Relaxed surfaces of MgZn3Se4 (I-42m)

Miller indices refer to the conventional cell with roughly a = 5.8 Å, c = 11.6 Å. A slab's termination, or an adsorbate's site, needn't be the most stable one. Unless it was free, the lattice is the bulk crystal's, which may come from another functional.

A (102) slab with H added as an adsorbate (HMg4Se16Zn12, net moment 1 μB), relaxed in r2SCAN with the first 16 atoms held:
33
Lattice="5.7388 0 0 0 16.2235 0 0 0 20.5191" pbc="T T F"
Se 1.269 6.103 5.733
Se 1.481 2.129 5.81
Se 1.418 10.123 5.84
Se 1.442 14.094 5.808
Mg 0.281 0.009 6.419
Zn 0.274 4.07 6.486
Zn 0.277 8.133 6.485
Zn 0.295 12.123 6.507
Mg 2.743 6.091 7.808
Zn 2.739 14.175 7.85
Zn 2.716 2.033 7.892
Zn 2.758 10.146 7.863
Se 4.174 12.166 8.03
Se 4.216 4.002 8.078
Se 4.226 8.17 8.068
Se 4.122 16.217 8.078
Se 1.253 2.044 9.941
Se 1.347 14.254 9.937
Se 1.325 6.071 9.985
Se 1.36 10.064 9.97
Zn 5.59 0.009 10.127
Zn 5.633 8.053 10.128
Zn 5.594 4.096 10.161
Mg 5.624 12.161 10.209
Zn 3.164 10.156 11.537
Zn 3.147 14.211 11.523
Mg 3.152 2.041 11.605
Zn 2.983 6.088 11.781
Se 4.326 4.168 12.21
Se 4.359 8.201 12.209
Se 4.354 16.142 12.208
Se 4.149 12.184 12.281
H 2.375 7.017 12.981

A (102) slab with H added as an adsorbate (HMg4Se16Zn12, net moment 1 μB), relaxed in r2SCAN with the first 16 atoms held:
33
Lattice="5.7388 0 0 0 16.2235 0 0 0 20.5191" pbc="T T F"
Se 1.269 6.103 5.733
Se 1.481 2.129 5.81
Se 1.418 10.123 5.84
Se 1.442 14.094 5.808
Mg 0.281 0.009 6.419
Zn 0.274 4.07 6.486
Zn 0.277 8.133 6.485
Zn 0.295 12.123 6.507
Mg 2.743 6.091 7.808
Zn 2.739 14.175 7.85
Zn 2.716 2.033 7.892
Zn 2.758 10.146 7.863
Se 4.174 12.166 8.03
Se 4.216 4.002 8.078
Se 4.226 8.17 8.068
Se 4.122 16.217 8.078
Se 1.254 2.036 9.938
Se 1.303 6.086 9.989
Se 1.35 10.093 9.953
Se 1.36 14.268 9.954
H 4.215 13.66 10.119
Zn 5.584 16.214 10.145
Zn 5.608 4.072 10.168
Zn 5.628 8.107 10.158
Mg 5.618 12.191 10.265
Zn 3.275 14.197 11.441
Zn 3.163 6.116 11.51
Zn 3.131 10.087 11.543
Mg 3.143 2.018 11.608
Se 4.314 4.155 12.211
Se 4.289 8.112 12.183
Se 4.371 16.155 12.247
Se 4.124 12.088 12.368

A (102) slab with H added as an adsorbate (HMg4Se16Zn12, net moment 1 μB), relaxed in r2SCAN with the first 16 atoms held:
33
Lattice="5.7388 0 0 0 16.2235 0 0 0 20.5191" pbc="T T F"
Se 1.269 6.103 5.733
Se 1.481 2.129 5.81
Se 1.418 10.123 5.84
Se 1.442 14.094 5.808
Mg 0.281 0.009 6.419
Zn 0.274 4.07 6.486
Zn 0.277 8.133 6.485
Zn 0.295 12.123 6.507
Mg 2.743 6.091 7.808
Zn 2.739 14.175 7.85
Zn 2.716 2.033 7.892
Zn 2.758 10.146 7.863
Se 4.174 12.166 8.03
Se 4.216 4.002 8.078
Se 4.226 8.17 8.068
Se 4.122 16.217 8.078
Se 1.267 2.055 9.942
Se 1.361 14.257 9.943
Se 1.353 6.051 10.026
Se 1.34 10.089 9.95
Zn 5.607 0.034 10.119
Zn 5.706 8.013 10.054
Zn 5.553 4.123 10.178
Mg 5.617 12.193 10.194
Zn 3.13 10.301 11.49
Zn 3.154 14.231 11.526
Mg 3.163 1.995 11.62
Se 4.073 8.11 11.934
Se 4.395 16.114 12.216
Se 4.377 4.06 12.273
Zn 2.525 5.663 12.285
Se 4.185 12.209 12.314
H 5.009 8.43 13.018
